Relaxed point defects in Cu2InGaTe4 (I-4)

Each is one defect in a periodic cell, named by the atoms that it adds and removes. Nearby atoms may have rearranged, and its site needn't be the most stable one. Unless it was free, the lattice is the bulk crystal's, which may come from another functional.

Cd in place of one In atom (CdCu12Ga6In5Te24, charge -1), loosely relaxed in r2SCAN+rVV10:
48
Lattice="3.0481 -9.1444 -6.1008 3.0481 9.1444 -6.1008 9.1444 -3.0481 6.1008" pbc="T T T"
Cu 6.124 -3.058 -9.158
Cu 6.085 3.048 -9.159
Ga 9.125 -0.032 -9.135
Te 4.504 -4.43 -7.684
Te 7.696 -1.666 -7.691
Te 4.499 1.665 -7.689
In 6.1 -6.101 -6.097
Cu 9.134 -3.058 -6.117
Cu 15.229 -3.055 -6.093
Cd 6.093 -0.003 -6.097
In 12.171 0 -6.086
Cu 3.054 3.037 -6.109
Cu 9.147 3.034 -6.093
In 6.101 6.081 -6.095
Te 4.438 -7.701 -4.519
Te 7.746 -4.495 -4.513
Te 13.849 -4.502 -4.5
Te 4.427 -1.608 -4.514
Te 10.516 -1.616 -4.522
Te 7.766 1.589 -4.51
Te 4.447 4.47 -4.518
Cu 9.15 -6.092 -3.056
Ga 6.059 -3.036 -3.066
Ga 6.141 3.029 -3.07
Ga 12.208 -3.009 -3.034
Cu 3.049 -0.021 -3.04
Cu 9.156 0.005 -3.048
Ga 12.193 3.046 -3.045
Te 10.739 -10.797 -1.582
Te 7.544 -7.488 -1.597
Te 4.65 -4.724 -1.585
Te 10.747 -4.699 -1.592
Te 1.444 -1.394 -1.57
Te 7.549 -1.396 -1.591
Te 4.651 1.394 -1.592
Te 10.749 1.387 -1.575
Te 7.549 4.708 -1.58
Cu 12.189 -6.095 -0.002
In 9.146 -3.047 0.003
Cu 6.101 -0.002 -0.014
In 9.151 3.056 -0.001
Te 10.795 -7.542 1.575
Te 7.489 -4.652 1.582
Te 10.81 -1.456 1.592
Te 4.711 -1.447 1.577
Te 7.49 1.442 1.578
Cu 6.097 -3.049 3.048
Ga 9.156 0.002 3.053

Cd in place of one In atom (CdCu12Ga6In5Te24, atomic moments summing to 0.8 μB), relaxed in r2SCAN+rVV10:
48
Lattice="3.0481 -9.1444 -6.1008 3.0481 9.1444 -6.1008 9.1444 -3.0481 6.1008" pbc="T T T"
Cu 6.121 -3.056 -9.156
Ga 9.132 -0.029 -9.134
Te 4.502 -4.432 -7.688
Te 7.69 -1.675 -7.698
Te 4.507 1.671 -7.696
In 6.098 -6.101 -6.089
Cu 9.133 -3.057 -6.117
Cu 15.231 -3.055 -6.097
Cu 3.049 -3.041 -6.103
Cd 6.094 0.001 -6.078
In 12.177 0.003 -6.092
Cu 3.057 3.039 -6.109
Cu 9.15 3.038 -6.094
In 6.103 6.088 -6.094
Te 4.433 -7.707 -4.52
Te 7.745 -4.494 -4.512
Te 13.851 -4.498 -4.504
Te 4.428 -1.61 -4.518
Te 10.516 -1.612 -4.53
Te 7.768 1.6 -4.511
Te 4.446 4.47 -4.52
Cu 3.042 -6.094 -3.061
Cu 9.151 -6.091 -3.056
Ga 6.058 -3.037 -3.057
Cu 9.153 0.004 -3.051
Ga 12.199 -3.013 -3.025
Cu 3.053 -0.019 -3.04
Ga 6.131 3.024 -3.049
Te 10.739 -10.803 -1.586
Te 7.542 -7.484 -1.596
Te 4.647 -4.729 -1.582
Te 10.742 -4.704 -1.593
Te 1.445 -1.392 -1.572
Te 7.547 -1.395 -1.595
Te 4.645 1.385 -1.588
Te 10.744 1.378 -1.585
Te 7.551 4.719 -1.587
In 9.143 -3.049 0.005
Cu 6.105 -0.002 -0.014
In 9.145 3.052 0.012
Te 10.802 -7.545 1.57
Te 7.488 -4.656 1.584
Te 10.812 -1.459 1.588
Te 4.712 -1.446 1.577
Te 7.484 1.439 1.578
Cu 6.101 -3.046 3.042
Ga 9.155 -6.101 3.054
Ga 9.155 0 3.055

One Te vacancy (Cu12Ga6In6Te23, charge +2), relaxed in r2SCAN+rVV10:
47
Lattice="3.0481 -9.1444 -6.1008 3.0481 9.1444 -6.1008 9.1444 -3.0481 6.1008" pbc="T T T"
Cu 6.096 -3.15 -9.158
Ga 9.495 -0.401 -8.794
Cu 5.765 3.437 -8.822
Te 4.365 -4.382 -7.708
Te 4.496 1.613 -7.704
Te 7.635 -1.749 -7.641
In 6.417 -5.674 -6.471
Cu 9.108 -3.147 -6.052
In 6.115 0.038 -6.073
Cu 9.166 3.027 -6.094
In 6.04 6.043 -6.108
In 12.216 -0.018 -6.022
Te 13.907 -4.496 -4.471
Te 4.438 -1.566 -4.526
Te 10.513 -1.634 -4.53
Te 7.815 1.577 -4.521
Te 4.44 4.431 -4.519
Te 7.754 -4.537 -4.378
Ga 12.171 -3.065 -3.075
Cu 3.056 0.037 -3.079
Ga 6.165 3.03 -3.086
Cu 9.101 6.114 -3.071
Cu 9.207 -6.174 -3.02
Ga 6.058 -2.99 -3.031
Cu 9.179 -0.016 -3.049
Te 10.693 -10.744 -1.642
Te 7.562 -7.509 -1.565
Te 4.686 -4.714 -1.573
Te 10.708 -4.682 -1.586
Te 1.489 -1.377 -1.616
Te 7.544 -1.357 -1.592
Te 4.664 1.385 -1.613
Te 10.769 1.389 -1.607
Te 7.55 4.702 -1.58
Cu 11.847 5.792 -0.327
Cu 12.162 -6.003 0.009
In 9.116 -3.021 0.005
Cu 6.129 0.047 -0.016
Cu 12.204 -0.016 -0.043
In 9.205 3.062 -0.013
Te 4.721 -1.467 1.484
Te 10.821 -1.451 1.549
Te 10.78 -7.463 1.557
Te 7.451 -4.618 1.573
Te 7.52 1.465 1.553
Ga 9.107 -6.049 3.037
Ga 9.151 -0.027 2.972

One Te vacancy (Cu12Ga6In6Te23, charge -2), relaxed in r2SCAN+rVV10:
47
Lattice="3.0481 -9.1444 -6.1008 3.0481 9.1444 -6.1008 9.1444 -3.0481 6.1008" pbc="T T T"
Cu 6.171 -3.014 -9.086
Cu 5.872 3.365 -8.856
Te 7.822 -1.638 -7.675
Te 4.559 1.604 -7.653
Te 4.631 -4.524 -7.642
Cu 3.118 -3.079 -6.194
In 6.192 -0.106 -6.083
In 12.131 -0.007 -6.106
Cu 3.115 3.062 -6.09
In 5.102 -7.073 -5.96
Cu 9.023 -3.25 -6.027
Te 7.462 -4.806 -4.69
Te 14.033 -4.376 -4.531
Te 10.501 -1.683 -4.533
Te 4.447 -1.63 -4.526
Te 7.773 1.611 -4.502
Te 4.5 4.528 -4.508
Ga 5.655 -8.655 -3.285
Ga 6.19 -3.142 -3.174
Cu 9.1 -6.053 -3.141
Ga 12.238 -3.042 -3.077
Cu 9.175 -0.012 -3.059
Cu 3.164 0.052 -3.049
Ga 6.082 3.015 -2.979
Te 10.772 -4.737 -1.664
Te 10.761 -10.716 -1.637
Te 7.603 -7.481 -1.593
Te 1.559 -1.388 -1.588
Te 7.557 -1.431 -1.627
Te 10.797 1.396 -1.596
Te 7.586 4.728 -1.579
Te 4.732 -4.697 -1.548
Te 4.605 1.464 -1.47
Cu 0.112 0.133 -0.141
Cu 6.199 -6.114 0.031
In 9.215 -3.038 -0.043
Cu 6.093 -0.054 -0.048
In 9.254 3.129 0.013
In 3.197 -2.995 0.087
Te 10.818 -7.527 1.539
Te 7.517 1.492 1.49
Te 7.53 -4.589 1.604
Te 10.835 -1.427 1.59
Te 4.667 -1.296 1.672
Cu 6.075 -2.979 3.023
Ga 9.19 0.155 3.025
Ga 9.19 -6.06 3.052

One Te vacancy (Cu12Ga6In6Te23, charge -1, atomic moments summing to 0.7 μB), relaxed in r2SCAN+rVV10:
47
Lattice="3.0481 -9.1444 -6.1008 3.0481 9.1444 -6.1008 9.1444 -3.0481 6.1008" pbc="T T T"
Cu 6.156 -3.1 -9.051
Cu 5.86 3.384 -8.895
Te 7.781 -1.593 -7.759
Te 4.538 1.629 -7.689
Te 4.633 -4.553 -7.555
Cu 3.137 -3.053 -6.158
Cu 9.087 -3.104 -6.123
In 6.164 -0.067 -6.114
In 12.126 0.009 -6.129
Cu 3.076 3.043 -6.108
In 5.616 -6.651 -5.571
Te 7.642 -4.613 -4.618
Te 13.913 -4.521 -4.456
Te 4.463 -1.599 -4.511
Te 10.501 -1.631 -4.543
Te 7.748 1.61 -4.516
Te 4.461 4.489 -4.512
Ga 5.849 -8.798 -3.382
Cu 9.159 -6.033 -3.095
Ga 6.182 -3.063 -3.113
Ga 12.196 -3.032 -3.079
Cu 9.167 0.019 -3.073
Cu 3.159 0.064 -3.03
Ga 6.06 3.009 -2.985
Te 10.753 -10.727 -1.619
Te 7.569 -7.462 -1.645
Te 4.718 -4.691 -1.58
Te 10.785 -4.71 -1.605
Te 1.539 -1.387 -1.607
Te 7.582 -1.387 -1.604
Te 10.775 1.4 -1.598
Te 7.568 4.719 -1.604
Te 4.604 1.459 -1.45
Cu 11.921 5.817 -0.274
Cu 6.155 -6.13 0
In 9.194 -3.03 -0.014
Cu 6.115 -0.026 -0.03
In 9.164 3.068 0
In 3.118 -3.04 0.056
Te 10.792 -7.509 1.514
Te 7.497 -4.611 1.573
Te 4.7 -1.382 1.604
Te 10.839 -1.439 1.604
Te 7.511 1.451 1.571
Ga 9.162 -6.06 3.04
Cu 6.102 -3.008 3.03
Ga 9.231 0.106 3.074

One Te vacancy (Cu12Ga6In6Te23, charge +1, atomic moments summing to 0.6 μB), relaxed in r2SCAN+rVV10:
47
Lattice="3.0481 -9.1444 -6.1008 3.0481 9.1444 -6.1008 9.1444 -3.0481 6.1008" pbc="T T T"
Cu 6.11 -3.136 -9.148
Ga 9.429 -0.266 -8.91
Cu 5.832 3.427 -8.908
Te 7.665 -1.701 -7.676
Te 4.527 1.644 -7.733
Te 4.561 -4.497 -7.609
Cu 3.102 -3.012 -6.172
Cu 9.125 -3.133 -6.097
In 6.11 0.031 -6.074
In 12.195 -0.026 -6.063
Cu 9.157 3.024 -6.1
In 6.06 6.044 -6.118
In 5.759 -6.401 -5.768
Te 7.673 -4.56 -4.55
Te 13.898 -4.507 -4.476
Te 4.442 -1.581 -4.532
Te 10.492 -1.628 -4.536
Te 7.76 1.62 -4.501
Te 4.438 4.448 -4.528
Cu 9.168 -6.038 -3.095
Ga 6.146 -3.003 -3.092
Ga 12.18 -3.047 -3.084
Cu 9.17 0.022 -3.071
Cu 3.135 0.071 -3.061
Ga 6.075 3.031 -2.997
Te 10.737 -10.727 -1.647
Te 7.588 -7.458 -1.6
Te 4.714 -4.689 -1.606
Te 10.749 -4.686 -1.597
Te 1.516 -1.367 -1.637
Te 7.566 -1.349 -1.604
Te 10.774 1.402 -1.615
Te 7.575 4.724 -1.614
Te 4.593 1.453 -1.498
Cu 11.896 5.81 -0.306
In 9.167 -2.997 -0.017
Cu 12.21 -0.021 -0.049
Cu 6.136 0.061 -0.046
In 9.176 3.063 -0.022
Te 10.789 -7.459 1.505
Te 7.479 -4.61 1.539
Te 4.743 -1.452 1.477
Te 10.83 -1.43 1.578
Te 7.51 1.479 1.568
Ga 9.127 -6.044 3.023
Cu 6.104 -3.014 3.01
Ga 9.21 0.083 3.024

One Te vacancy (Cu32Ga16In16Te63), relaxed in r2SCAN+rVV10:
127
Lattice="12.1925 12.1925 0 -12.1925 12.1925 0 0 12.1925 12.2017" pbc="T T T"
In -9.095 9.144 0.028
In 3.058 9.134 0.015
Cu 0.028 12.191 0.01
Cu 6.098 12.189 0.002
In -3.022 15.231 0.016
In 3.055 15.236 0.003
In 9.11 15.247 0.024
Cu -6.096 18.246 0.027
Cu 0.022 18.293 0.002
In -3.054 21.317 0.015
In -9.369 14.658 0.57
Te -1.425 4.729 1.533
Te -7.545 16.754 1.531
Te 1.406 7.543 1.61
Te -4.722 7.576 1.581
Te -1.367 10.744 1.584
Te 4.722 10.744 1.592
Te -7.46 10.781 1.588
Te 1.406 13.645 1.605
Te 7.466 13.647 1.606
Te -4.696 13.655 1.601
Te -1.358 16.849 1.588
Te 4.72 16.848 1.579
Te -4.712 19.716 1.617
Te 1.407 19.746 1.59
Te -1.372 22.924 1.633
Ga -9.18 12.559 2.668
Ga -3.027 12.202 3.048
Ga -9.082 18.272 3.02
Cu 0.016 9.147 3.059
Cu -6.093 9.162 3.066
Ga 3.071 12.193 3.068
Ga 9.128 12.196 3.057
Cu 0.023 15.248 3.062
Cu -6.061 15.304 3.054
Cu 6.093 15.253 3.066
Ga -2.993 18.309 3.071
Ga 3.063 18.29 3.053
Ga 9.109 18.32 3.072
Cu -6.081 21.337 3.065
Cu 0.099 21.37 3.097
Cu 11.868 15.586 3.337
Te 1.742 22.911 4.326
Te -1.592 7.771 4.527
Te -4.476 10.543 4.519
Te 1.619 10.532 4.529
Te -7.665 13.899 4.476
Te -1.57 13.86 4.529
Te 4.522 13.852 4.542
Te -10.551 16.622 4.506
Te -4.428 16.644 4.535
Te 1.63 16.626 4.528
Te 7.689 16.637 4.537
Te -7.674 19.944 4.527
Te -1.526 19.98 4.529
Te 4.505 19.964 4.52
Te -4.477 22.717 4.535
Te -1.61 26.013 4.558
Cu 3.036 21.395 6.049
In -6.116 12.196 6.066
In 0.016 12.188 6.116
Cu -9.103 15.229 6.099
Cu 3.074 15.239 6.126
Cu -2.996 15.251 6.136
In -6.062 18.282 6.102
In 0.041 18.286 6.122
In 6.071 18.276 6.136
Cu -9.12 21.336 6.113
Cu -3.004 21.334 6.112
Cu 9.148 21.34 6.116
In 0.084 24.335 6.057
In -6.073 24.376 6.132
Cu -3.068 27.432 6.131
In -0.008 30.452 6.095
Te -1.659 10.605 7.706
Te -4.438 13.797 7.666
Te 1.682 13.785 7.7
Te -7.744 16.705 7.688
Te -1.594 16.688 7.733
Te 4.425 16.682 7.745
Te -10.533 19.883 7.667
Te -4.399 19.889 7.688
Te 1.716 19.882 7.701
Te 7.751 19.894 7.689
Te -7.736 22.778 7.712
Te -1.608 22.797 7.68
Te 4.434 22.803 7.685
Te -4.453 25.997 7.733
Te 1.674 25.992 7.673
Te -1.666 28.883 7.705
Cu -3.064 12.205 9.148
Ga -6.086 15.249 9.148
Cu -9.137 18.299 9.146
Ga 0.042 21.333 9.149
Cu -3.005 24.387 9.138
Cu 3.057 24.399 9.15
Ga 0.006 33.518 9.149
Ga 0.097 15.273 9.218
Cu -3.008 18.294 9.157
Cu 9.141 18.296 9.159
Ga -6.054 21.337 9.164
Ga 6.082 21.329 9.16
Cu -9.086 24.411 9.169
Ga -6.134 27.414 9.244
Ga 0.017 27.43 9.151
Cu 3.018 18.208 9.273
Te -1.477 13.633 10.599
Te -4.632 16.921 10.61
Te -1.374 19.648 10.615
Te -7.532 19.683 10.608
Te 4.657 19.661 10.645
Te -10.688 22.989 10.605
Te -4.578 22.989 10.615
Te 1.479 23.006 10.625
Te 7.549 22.995 10.624
Te -1.42 25.773 10.622
Te 4.662 25.78 10.615
Te -4.624 29.093 10.639
Te 1.469 29.103 10.615
Te -1.44 31.867 10.624
Te -7.579 25.776 10.722
Te 1.601 16.673 10.855
Cu 11.904 24.107 11.941
Cu -6.087 18.295 12.197
Cu 0.117 18.258 12.159
In -2.995 21.302 12.194
Cu -6.042 24.363 12.191

One Te vacancy (Cu12Ga6In6Te23, charge +2), loosely relaxed in HSE06:
47
Lattice="3.0481 -9.1444 -6.1008 3.0481 9.1444 -6.1008 9.1444 -3.0481 6.1008" pbc="T T T"
Cu 6.096 -3.146 -9.18
Cu 5.775 3.405 -8.857
Ga 9.511 -0.431 -8.758
Te 4.385 -4.409 -7.711
Te 4.504 1.583 -7.695
Te 7.617 -1.728 -7.633
In 6.423 -5.666 -6.483
Cu 9.116 -3.143 -6.056
In 6.116 0.043 -6.067
Cu 9.154 3.034 -6.099
In 6.028 6.038 -6.102
In 12.204 -0.02 -6.027
Te 13.861 -4.502 -4.478
Te 4.463 -1.573 -4.529
Te 10.54 -1.639 -4.529
Te 7.787 1.586 -4.513
Te 4.467 4.418 -4.515
Te 7.729 -4.526 -4.385
Ga 12.173 -3.065 -3.071
Cu 3.051 0.031 -3.083
Ga 6.173 3.039 -3.074
Cu 9.218 -6.174 -3.033
Ga 6.056 -2.988 -3.024
Cu 9.183 -0.015 -3.05
Te 10.68 -10.722 -1.633
Te 7.571 -7.528 -1.564
Te 4.661 -4.681 -1.569
Te 10.703 -4.657 -1.584
Te 1.495 -1.409 -1.608
Te 7.553 -1.383 -1.589
Te 4.655 1.414 -1.621
Te 10.757 1.422 -1.6
Te 7.566 4.677 -1.571
Cu 11.858 5.806 -0.314
Cu 12.167 -6.008 0.003
In 9.119 -3.02 0.006
Cu 12.203 -0.011 -0.046
Cu 6.128 0.052 -0.025
In 9.203 3.067 -0.017
Te 4.692 -1.458 1.481
Te 7.555 1.457 1.545
Te 10.745 -7.456 1.551
Te 7.476 -4.62 1.566
Te 10.8 -1.44 1.552
Ga 9.102 -6.045 3.044
Cu 6.051 -3.031 3.023
Ga 9.149 -0.033 2.98

One Te vacancy (Cu12Ga6In6Te23), relaxed in HSE06:
47
Lattice="3.0481 -9.1444 -6.1008 3.0481 9.1444 -6.1008 9.1444 -3.0481 6.1008" pbc="T T T"
Cu 6.146 -3.133 -8.97
Cu 5.793 3.41 -8.902
Te 7.79 -1.413 -7.894
Te 4.504 1.616 -7.693
Te 4.672 -4.717 -7.418
Cu 3.149 -3.092 -6.153
Cu 9.073 -3.003 -6.199
In 6.151 -0.028 -6.144
In 12.116 -0.005 -6.148
Cu 9.147 3.023 -6.108
In 6.092 6.089 -6.066
In 5.955 -6.651 -5.515
Te 7.669 -4.526 -4.602
Te 10.517 -1.615 -4.554
Te 4.497 -1.596 -4.54
Te 7.691 1.614 -4.509
Te 4.446 4.487 -4.49
Te 13.862 -4.565 -4.419
Ga 6.084 -8.76 -3.43
Cu 9.189 -6.012 -3.113
Ga 6.15 -3.039 -3.087
Ga 12.181 -3.03 -3.083
Cu 9.153 0.028 -3.08
Cu 3.143 0.032 -3.039
Ga 6.05 3.03 -2.986
Te 10.726 -10.723 -1.612
Te 7.574 -7.431 -1.649
Te 4.674 -4.659 -1.591
Te 10.805 -4.691 -1.585
Te 1.496 -1.421 -1.621
Te 7.61 -1.431 -1.599
Te 10.743 1.429 -1.592
Te 7.551 4.697 -1.591
Te 4.635 1.415 -1.465
Cu 11.862 5.769 -0.265
In 9.198 -3.054 -0.005
Cu 6.166 -0.035 -0.011
Cu 12.194 -0.004 -0.005
In 9.141 3.061 0.01
Te 10.712 -7.495 1.489
Te 7.487 -4.607 1.556
Te 10.808 -1.457 1.608
Te 4.675 -1.411 1.551
Te 7.563 1.43 1.612
Ga 9.108 -6.066 3.024
Cu 6.079 -3.015 3.034
Ga 9.251 0.059 3.11

One Te vacancy (Cu12Ga6In6Te23, charge -1, atomic moments summing to 0.7 μB), relaxed in HSE06:
47
Lattice="3.0481 -9.1444 -6.1008 3.0481 9.1444 -6.1008 9.1444 -3.0481 6.1008" pbc="T T T"
Cu 6.163 -3.096 -9.047
Cu 5.853 3.372 -8.911
Te 7.777 -1.551 -7.758
Te 4.546 1.594 -7.68
Te 4.646 -4.587 -7.554
Cu 3.132 -3.056 -6.171
Cu 9.085 -3.101 -6.124
In 6.166 -0.065 -6.106
In 12.124 0.012 -6.134
Cu 3.074 3.045 -6.113
In 5.638 -6.65 -5.581
Te 7.612 -4.613 -4.621
Te 13.882 -4.522 -4.46
Te 4.484 -1.611 -4.514
Te 10.536 -1.631 -4.548
Te 7.72 1.615 -4.512
Te 4.489 4.484 -4.512
Ga 5.859 -8.796 -3.372
Cu 9.15 -6.036 -3.094
Ga 6.185 -3.068 -3.111
Ga 12.199 -3.029 -3.075
Cu 9.168 0.018 -3.076
Cu 3.163 0.065 -3.03
Ga 6.062 3.01 -2.982
Te 10.748 -10.701 -1.614
Te 7.572 -7.493 -1.638
Te 4.705 -4.666 -1.584
Te 10.772 -4.676 -1.604
Te 1.547 -1.423 -1.607
Te 7.588 -1.414 -1.6
Te 10.766 1.434 -1.597
Te 7.576 4.688 -1.594
Te 4.6 1.489 -1.452
Cu 11.94 5.831 -0.266
Cu 6.146 -6.128 -0.004
In 9.19 -3.026 -0.013
Cu 6.108 -0.024 -0.033
In 9.165 3.063 0.004
In 3.117 -3.047 0.055
Te 10.759 -7.499 1.507
Te 7.524 -4.617 1.573
Te 4.669 -1.379 1.605
Te 10.81 -1.435 1.603
Te 7.534 1.447 1.569
Ga 9.161 -6.063 3.039
Cu 6.1 -3.009 3.03
Ga 9.23 0.108 3.076

One Te vacancy (Cu12Ga6In6Te23, charge -2), relaxed in HSE06:
47
Lattice="3.0481 -9.1444 -6.1008 3.0481 9.1444 -6.1008 9.1444 -3.0481 6.1008" pbc="T T T"
Cu 6.177 -3.008 -9.083
Cu 5.871 3.349 -8.873
Te 7.824 -1.614 -7.662
Te 4.638 -4.542 -7.644
Te 4.566 1.573 -7.642
Cu 3.117 -3.076 -6.196
In 6.194 -0.109 -6.078
In 12.142 -0.004 -6.112
Cu 3.107 3.06 -6.092
In 5.131 -7.06 -5.992
Cu 9.016 -3.259 -6.01
Te 7.415 -4.821 -4.697
Te 13.99 -4.383 -4.538
Te 10.545 -1.681 -4.54
Te 4.48 -1.646 -4.517
Te 7.737 1.612 -4.502
Te 4.526 4.52 -4.507
Ga 5.661 -8.646 -3.273
Ga 6.199 -3.153 -3.163
Cu 9.092 -6.045 -3.146
Ga 12.241 -3.043 -3.07
Cu 9.181 -0.01 -3.07
Cu 3.174 0.054 -3.053
Ga 6.078 3.014 -2.977
Te 10.76 -4.702 -1.653
Te 10.753 -10.693 -1.643
Te 7.613 -7.5 -1.587
Te 4.719 -4.678 -1.551
Te 7.569 -1.453 -1.632
Te 1.572 -1.407 -1.58
Te 10.788 1.431 -1.594
Te 7.584 4.7 -1.571
Te 4.607 1.489 -1.471
Cu 6.094 -0.053 -0.05
Cu 0.108 0.141 -0.14
Cu 6.19 -6.118 0.029
In 9.207 -3.033 -0.044
In 9.249 3.128 0.004
In 3.192 -3.003 0.083
Te 10.788 -7.514 1.541
Te 7.541 1.497 1.487
Te 7.561 -4.601 1.602
Te 10.8 -1.425 1.592
Te 4.639 -1.295 1.669
Cu 6.069 -2.986 3.015
Ga 9.188 0.159 3.029
Ga 9.198 -6.055 3.065

One Te vacancy (Cu12Ga6In6Te23, charge +1, atomic moments summing to 0.6 μB), relaxed in HSE06:
47
Lattice="3.0481 -9.1444 -6.1008 3.0481 9.1444 -6.1008 9.1444 -3.0481 6.1008" pbc="T T T"
Cu 6.109 -3.131 -9.175
Cu 5.831 3.397 -8.931
Ga 9.488 -0.356 -8.823
Te 7.637 -1.682 -7.664
Te 4.521 1.613 -7.73
Te 4.528 -4.486 -7.648
Cu 3.082 -3.004 -6.167
Cu 9.125 -3.116 -6.09
In 6.106 0.048 -6.059
In 12.198 -0.015 -6.063
Cu 9.139 3.035 -6.096
In 6.054 6.037 -6.117
In 5.861 -6.292 -5.902
Te 7.67 -4.55 -4.529
Te 13.863 -4.5 -4.483
Te 4.468 -1.589 -4.538
Te 10.529 -1.614 -4.537
Te 7.741 1.62 -4.492
Te 4.464 4.445 -4.525
Cu 9.171 -6.061 -3.088
Ga 6.133 -3.01 -3.086
Ga 12.179 -3.044 -3.086
Cu 9.17 0.018 -3.06
Cu 3.13 0.054 -3.065
Ga 6.088 3.043 -3.004
Te 10.725 -10.706 -1.644
Te 7.574 -7.492 -1.588
Te 4.694 -4.666 -1.606
Te 10.74 -4.658 -1.602
Te 1.514 -1.399 -1.631
Te 7.562 -1.385 -1.6
Te 10.771 1.433 -1.609
Te 7.568 4.7 -1.597
Te 4.612 1.459 -1.528
Cu 11.916 5.842 -0.287
In 9.165 -3.005 -0.014
Cu 12.206 -0.018 -0.044
Cu 6.137 0.059 -0.045
In 9.178 3.065 -0.018
Te 10.753 -7.454 1.511
Te 7.504 -4.612 1.541
Te 4.71 -1.457 1.478
Te 10.805 -1.436 1.578
Te 7.538 1.473 1.565
Ga 9.123 -6.043 3.026
Cu 6.095 -3.025 3.015
Ga 9.197 0.06 3.018

One Cu vacancy (Cu31Ga16In16Te64, charge -1), relaxed in r2SCAN+rVV10:
127
Lattice="12.1925 12.1925 0 -12.1925 12.1925 0 0 12.1925 12.2017" pbc="T T T"
Cu -6.089 6.092 0
In 3.044 9.126 0.006
Cu 6.119 12.193 0.002
In -9.205 15.193 0.045
In -3.049 15.233 0.004
In -2.994 21.358 0.047
Te -10.855 13.525 1.533
Te -1.323 23.052 1.49
Te -1.386 4.614 1.565
Te -4.708 7.54 1.599
Te 1.377 7.538 1.595
Te -7.492 10.736 1.582
Te -1.39 10.742 1.575
Te 4.713 10.745 1.572
Te -4.717 13.64 1.59
Te 1.385 13.643 1.595
Te 7.494 13.643 1.603
Te -7.494 16.835 1.56
Te -1.382 16.848 1.574
Te 4.709 16.84 1.579
Te -4.706 19.743 1.581
Te 1.386 19.766 1.588
Ga -3.028 6.072 3.034
Cu 6.097 9.142 3.046
Ga -9.154 12.227 3.031
Cu -12.159 15.174 3.002
Cu -6.103 15.247 3.042
Ga -9.144 18.271 3.048
Ga -3.045 18.297 3.046
Ga 3.039 18.298 3.035
Cu -0.037 21.404 2.997
Ga -3.02 24.331 3.023
Cu -6.095 9.146 3.051
Cu -0.004 9.144 3.053
Ga -3.047 12.191 3.052
Ga 3.053 12.185 3.053
Cu -0.001 15.248 3.051
Cu 6.097 15.239 3.052
Te -1.594 7.746 4.517
Te -4.488 10.528 4.516
Te 1.599 10.532 4.516
Te -7.677 13.855 4.525
Te -1.591 13.853 4.52
Te 4.498 13.855 4.522
Te -10.598 16.6 4.49
Te -4.493 16.631 4.504
Te 1.604 16.635 4.513
Te 7.703 16.625 4.513
Te -7.695 19.945 4.513
Te 4.501 19.948 4.518
Te -1.586 19.977 4.492
Te -4.503 22.722 4.517
Te 1.61 22.728 4.499
Te -1.6 26.034 4.506
Cu -3.031 9.146 6.106
In -6.085 12.188 6.108
In -0.003 12.179 6.12
Cu -9.141 15.239 6.095
Cu -3.049 15.241 6.097
Cu 3.042 15.237 6.108
In -6.099 18.275 6.097
In -0.014 18.29 6.086
In 6.095 18.273 6.102
Cu -9.138 21.336 6.1
Cu -3.043 21.334 6.095
Cu 3.051 21.344 6.095
In -6.112 24.36 6.11
In -0.001 24.369 6.082
Cu -3.04 27.422 6.096
In 0.01 30.451 6.089
Te -1.656 10.585 7.711
Te -4.41 13.782 7.693
Te 1.65 13.799 7.692
Te -7.757 16.684 7.695
Te -1.673 16.705 7.683
Te 4.429 16.687 7.7
Te -10.527 19.875 7.669
Te -4.44 19.891 7.676
Te 1.661 19.891 7.673
Te 7.759 19.891 7.679
Te -7.79 22.794 7.717
Te -1.665 22.789 7.693
Te 4.439 22.787 7.697
Te -4.445 25.985 7.678
Te 1.66 25.98 7.674
Te -1.666 28.879 7.694
Ga -6.082 15.231 9.148
Ga -6.107 21.332 9.148
Ga -0.002 21.329 9.149
Ga 0.007 27.43 9.149
Cu -2.989 12.23 9.199
Ga -0.049 15.221 9.167
Cu -9.138 18.29 9.153
Cu -3.059 18.291 9.154
Cu 3.041 18.291 9.153
Cu 9.146 18.293 9.153
Ga -12.142 21.35 9.175
Ga 6.115 21.347 9.166
Cu -9.217 24.348 9.205
Cu -3.055 24.389 9.15
Cu 3.049 24.386 9.152
Ga -6.111 27.412 9.168
Te -4.638 16.889 10.626
Te 1.45 16.889 10.611
Te -7.545 19.681 10.625
Te -1.449 19.671 10.617
Te 4.652 19.679 10.609
Te -4.652 23.002 10.617
Te 1.452 22.995 10.618
Te 7.577 23 10.627
Te -7.575 25.769 10.622
Te -1.447 25.774 10.613
Te 4.658 25.768 10.615
Te -4.645 29.091 10.614
Te 1.454 29.099 10.622
Te -1.447 31.879 10.608
Te -1.34 13.529 10.676
Te -10.857 23.047 10.702
In -3.019 15.169 12.153
Cu 0 18.271 12.2
Cu 6.099 18.287 12.197
In -3.059 21.325 12.196
In -9.178 21.375 12.152
Cu -6.112 24.385 12.2
Cu 0.004 24.385 12.2
In 3.051 27.421 12.196
Cu 0.007 30.501 12.199
